Relaxed structures: F-43m GaSb(110) on Fm-3m Cs2PbCl6(110)

3 cells of GaSb(110) on 1 of Cs2PbCl6(110), with [1-1-2] along [1-10]; the film is strained by −1.9% and −1.9% in the plane and +1.3% along its normal. The learned potential PET-MAD placed the film on the substrate, for up to three pairs of terminations. DFT then relaxed up to 6 Å on each side of the interface, with the rest of the substrate held and the rest of the film rigid, and the same atoms of each slab alone.

The interface (30 Cl, 10 Cs, 33 Ga, 5 Pb and 33 Sb atoms), relaxed in r2SCAN+rVV10:
111
Lattice="7.3373 0 0 0 10.3765 0 0 0 56" pbc="T T F"
Cl 5.481 -0.001 6.661
Cl 1.843 10.371 6.66
Cl 7.333 2.543 8.433
Cl 7.326 7.827 8.432
Pb 7.332 10.374 8.355
Cs 3.665 2.471 8.5
Cs 3.667 7.899 8.495
Cl 1.765 10.373 10.216
Cl 5.565 10.373 10.22
Cl 1.89 5.188 10.265
Cl 5.441 5.185 10.261
Cs 0 2.594 12.092
Cl 3.669 2.644 12.092
Pb 3.669 5.188 12.092
Cl 3.669 7.732 12.092
Cs 0 7.782 12.092
Cl 1.87 5.188 13.891
Cl 5.468 5.188 13.891
Cl 1.799 0 13.961
Cl 5.538 0 13.961
Pb 0 0 15.76
Cl 0 2.544 15.76
Cs 3.669 2.594 15.76
Cl 0 7.832 15.76
Cs 3.669 7.782 15.76
Cl 1.799 0 17.559
Cl 5.538 0 17.559
Cl 1.87 5.188 17.63
Cl 5.468 5.188 17.63
Cs 0.022 2.553 19.379
Cl 3.676 2.631 19.428
Pb 3.673 5.173 19.42
Cl 3.68 7.73 19.444
Cs 0.015 7.891 19.526
Cl 1.88 5.171 21.275
Cl 5.486 5.161 21.261
Cl 1.916 0.163 21.506
Cl 5.612 0.264 21.548
Cs 3.723 7.892 22.909
Cs 3.715 2.664 22.997
Cl 7.276 7.775 23.098
Pb 0.087 10.354 23.439
Cl 0.009 3.215 25.17
Cl 4.886 10.37 25.33
Cl 1.854 8.972 25.875
Sb 3.55 3.4 26.846
Sb 5.939 6.795 26.752
Ga 1.053 2.724 27.098
Ga 5.638 9.341 27.241
Sb 0.708 0.073 27.449
Ga 3.646 5.896 27.581
Ga 4.449 2.656 29.208
Ga 6.839 6.077 29.16
Sb 4.475 0.026 29.35
Sb 6.971 3.429 29.261
Sb 2.011 6.91 29.353
Ga 2.035 9.517 29.498
Ga 0.82 2.661 31.491
Sb 3.317 3.45 31.477
Ga 3.26 6.064 31.522
Sb 5.748 6.894 31.459
Ga 5.681 9.512 31.51
Sb 0.794 0.043 31.59
Sb 4.503 0.002 33.695
Ga 4.478 2.615 33.696
Sb 6.949 3.461 33.695
Ga 6.924 6.073 33.696
Sb 2.057 6.919 33.695
Ga 2.033 9.532 33.696
Sb 0.834 0.002 35.884
Ga 0.81 2.615 35.885
Sb 3.28 3.461 35.884
Ga 3.255 6.073 35.885
Sb 5.726 6.919 35.884
Ga 5.701 9.532 35.885
Sb 4.503 0.002 38.073
Ga 4.478 2.615 38.073
Sb 6.949 3.461 38.073
Ga 6.924 6.073 38.073
Sb 2.057 6.919 38.073
Ga 2.033 9.532 38.073
Sb 0.834 0.002 40.262
Ga 0.81 2.615 40.262
Sb 3.28 3.461 40.262
Ga 3.255 6.073 40.262
Sb 5.726 6.919 40.262
Ga 5.701 9.532 40.262
Sb 4.503 0.002 42.451
Ga 4.478 2.615 42.451
Sb 6.949 3.461 42.451
Ga 6.924 6.073 42.451
Sb 2.057 6.919 42.451
Ga 2.033 9.532 42.451
Ga 0.824 2.606 44.618
Ga 3.269 6.064 44.618
Ga 5.715 9.523 44.618
Sb 3.301 3.448 44.661
Sb 5.747 6.907 44.661
Sb 0.855 10.366 44.661
Sb 4.496 0.007 46.783
Sb 6.942 3.465 46.783
Sb 2.05 6.924 46.783
Ga 4.455 2.632 46.926
Ga 6.901 6.091 46.926
Ga 2.009 9.55 46.926
Ga 1.191 2.336 48.512
Ga 3.637 5.795 48.512
Ga 6.082 9.254 48.512
Sb 3.467 3.322 49.307
Sb 5.912 6.781 49.307
Sb 1.021 10.24 49.307

The strained slab of F-43m GaSb(110) alone (33 Ga and 33 Sb atoms), relaxed in r2SCAN+rVV10:
66
Lattice="7.3373 0 0 0 10.3765 0 0 0 35.84" pbc="T T F"
Sb 3.483 3.327 6.688
Sb 5.93 6.785 6.688
Sb 1.038 10.245 6.688
Ga 1.199 2.348 7.472
Ga 3.645 5.806 7.472
Ga 6.09 9.265 7.472
Ga 4.462 2.633 9.072
Ga 6.908 6.092 9.072
Ga 2.016 9.55 9.072
Sb 4.504 0.011 9.211
Sb 6.949 3.469 9.212
Sb 2.058 6.928 9.211
Sb 3.316 3.449 11.328
Sb 5.762 6.908 11.328
Sb 0.871 10.367 11.328
Ga 0.837 2.607 11.381
Ga 3.283 6.066 11.381
Ga 5.729 9.524 11.381
Sb 4.519 0.005 13.543
Ga 4.494 2.618 13.543
Sb 6.965 3.464 13.543
Ga 6.94 6.077 13.543
Sb 2.073 6.923 13.543
Ga 2.048 9.536 13.543
Sb 0.85 0.005 15.731
Ga 0.826 2.618 15.732
Sb 3.296 3.464 15.731
Ga 3.271 6.077 15.732
Sb 5.742 6.923 15.731
Ga 5.717 9.536 15.732
Sb 4.519 0.005 17.92
Ga 4.494 2.618 17.921
Sb 6.965 3.464 17.92
Ga 6.94 6.077 17.921
Sb 2.073 6.923 17.92
Ga 2.048 9.536 17.921
Sb 0.85 0.005 20.109
Ga 0.826 2.618 20.109
Sb 3.296 3.464 20.109
Ga 3.271 6.077 20.109
Sb 5.742 6.923 20.109
Ga 5.717 9.536 20.109
Sb 4.519 0.005 22.298
Ga 4.494 2.618 22.298
Sb 6.965 3.464 22.298
Ga 6.94 6.077 22.298
Sb 2.073 6.923 22.298
Ga 2.048 9.536 22.298
Ga 0.84 2.609 24.465
Sb 3.317 3.451 24.508
Ga 3.285 6.068 24.465
Sb 5.763 6.91 24.508
Ga 5.731 9.527 24.465
Sb 0.871 10.369 24.508
Sb 4.512 0.01 26.63
Sb 6.958 3.469 26.63
Sb 2.066 6.928 26.63
Ga 4.471 2.635 26.773
Ga 6.917 6.094 26.773
Ga 2.025 9.553 26.773
Ga 1.207 2.34 28.359
Ga 3.652 5.799 28.359
Ga 6.098 9.258 28.359
Sb 3.483 3.326 29.154
Sb 5.928 6.785 29.154
Sb 1.037 10.244 29.154
